Relaxed crystal structures

LuYCu4 (Imm2), relaxed in r2SCAN:
{"group": "Imm2", "cell": {"a": 4.277, "b": 6.688, "c": 7.171}, "sites": [["Y", "2a", 0, 0, 0.546], ["Lu", "2b", 0, 0.5, 0.4521], ["Cu", "4d", 0, 0.1944, 0.161], ["Cu", "4d", 0, 0.3035, 0.8314]]}

LaYCu4H (P-6m2), relaxed in r2SCAN:
{"group": "P-6m2", "cell": {"a": 4.19, "c": 7.864}, "sites": [["La", "1a", 0, 0, 0], ["Y", "1b", 0, 0, 0.5], ["Cu", "2h", "1/3", "2/3", 0.2754], ["Cu", "2i", "2/3", "1/3", 0.253], ["H", "1d", "1/3", "2/3", 0.5]]}

LaThCu4 (P6/mmm), relaxed in r2SCAN:
{"group": "P6/mmm", "cell": {"a": 4.313, "c": 7.46}, "sites": [["La", "1a", 0, 0, 0], ["Th", "1b", 0, 0, 0.5], ["Cu", "4h", "1/3", "2/3", 0.2656]]}

ScTiCu4 (P4/mmm), relaxed in r2SCAN:
{"group": "P4/mmm", "cell": {"a": 3.195, "c": 8.202}, "sites": [["Sc", "1a", 0, 0, 0], ["Ti", "1d", 0.5, 0.5, 0.5], ["Cu", "2h", 0.5, 0.5, 0.1838], ["Cu", "2g", 0, 0, 0.3348]]}

LuHfCu4 (P4/mmm), relaxed in r2SCAN:
{"group": "P4/mmm", "cell": {"a": 3.305, "c": 8.532}, "sites": [["Lu", "1a", 0, 0, 0], ["Hf", "1d", 0.5, 0.5, 0.5], ["Cu", "2h", 0.5, 0.5, 0.1868], ["Cu", "2g", 0, 0, 0.3298]]}

LaYCu4 (P6/mmm), relaxed in r2SCAN:
{"group": "P6/mmm", "cell": {"a": 4.241, "c": 14.947}, "sites": [["La", "2e", 0, 0, 0.132], ["Y", "2e", 0, 0, 0.3819], ["Cu", "2c", "1/3", "2/3", 0], ["Cu", "2d", "1/3", "2/3", 0.5], ["Cu", "4h", "1/3", "2/3", 0.2664]]}
